Relaxed surfaces of AsGaAlTe2Na (Pmm2)

Miller indices refer to the conventional cell with roughly a = 4.2 Å, b = 4.2 Å, c = 9.7 Å. A slab's termination, or an adsorbate's site, needn't be the most stable one. Unless it was free, the lattice is the bulk crystal's, which may come from another functional.

A (001) slab (4 Al, 4 As, 4 Ga, 4 Na and 8 Te atoms), relaxed in r2SCAN+rVV10 with the first 14 atoms held:
24
Lattice="5.752 0 0 0.0022 5.752 0 0 0 34.7087" pbc="T T F"
As 0 0 12.422
As 2.877 2.876 12.422
Ga 1.439 1.438 13.812
Ga 4.316 4.314 13.812
Te 2.876 0 15.474
Te 0.001 2.876 15.474
Na 0 0 17.354
Na 2.877 2.876 17.354
Te 2.876 0 19.328
Te 0.001 2.876 19.328
Al 4.315 1.438 20.976
Al 1.44 4.314 20.976
As 0 0 22.366
As 2.877 2.876 22.366
Na 0 0 8.299
Te 2.876 0 9.382
Te 0.001 2.876 9.382
Al 4.288 1.465 11.03
Al 1.467 4.287 11.03
Ga 1.408 1.408 23.765
Ga 4.346 4.344 23.765
Te 2.876 0 25.414
Te 0.001 2.876 25.414
Na 2.877 2.876 26.449

A (001) slab (2 Al, 2 As, 2 Ga, 2 Na and 4 Te atoms), relaxed in r2SCAN+rVV10 with the first 6 atoms held:
12
Lattice="4.0665 0 0 0 4.0681 0 0 0 32.7346" pbc="T T F"
Ga 0 2.034 11.838
Te 2.033 2.034 13.5
Na 0 0 15.38
Te 2.033 2.034 17.354
Al 2.033 0 19.002
As 0 0 20.392
Te 2.033 2.034 7.42
Al 2.033 0 9.042
As 0 0 10.466
Ga 0 2.034 21.779
Te 2.033 2.034 23.582
Na 0 0 24.61

A (101) slab (4 Al, 4 As, 4 Ga, 4 Na and 8 Te atoms), relaxed in r2SCAN+rVV10 with the first 10 atoms held:
24
Lattice="4.0665 0 0 0 10.7443 0 0 0 29.6802" pbc="T T F"
As 0 7.668 11.702
Te 2.033 4.086 12.434
Na 0 1.488 13.569
Ga 0 8.184 14.11
Te 2.033 9.723 14.74
Al 2.033 4.841 14.94
As 0 6.127 15.467
Te 2.033 2.545 16.199
Na 0 10.692 17.334
Ga 0 6.644 17.876
As 0 9.179 7.808
Al 2.033 7.868 8.055
Te 2.033 5.387 8.723
Na 0 3.184 9.94
Ga 0 9.676 10.219
Te 2.033 0.55 10.764
Al 2.033 6.357 11.169
Te 2.033 8.089 18.645
Al 2.033 3.131 18.742
As 0 4.498 19.098
Te 2.033 0.934 19.942
Na 0 9.641 20.777
Ga 0 5.301 21.331
Te 2.033 5.906 22.757

A (011) slab (4 Al, 4 As, 4 Ga, 4 Na and 8 Te atoms), relaxed in r2SCAN+rVV10 with the first 10 atoms held:
24
Lattice="4.0681 0 0 0 10.7437 0 0 0 29.6698" pbc="T T F"
Al 0 5.131 11.798
Na 0 9.253 12.309
Te 2.034 1.019 13.479
As 0 4.613 14.206
Ga 2.034 3.327 14.732
Te 2.034 8.195 14.938
Al 0 6.67 15.562
Na 0 0.048 16.073
Te 2.034 2.558 17.243
As 0 6.153 17.97
Te 2.034 4.297 6.862
Al 0 3.751 8.309
Na 0 8.171 8.892
Te 2.034 10.135 9.825
As 0 2.999 10.566
Ga 2.034 1.647 10.947
Te 2.034 6.54 10.986
Ga 2.034 4.842 18.508
Te 2.034 9.754 18.936
Al 0 8.151 19.47
Na 0 1.683 19.706
Te 2.034 3.821 20.936
Ga 2.034 6.3 21.62
As 0 7.604 21.865
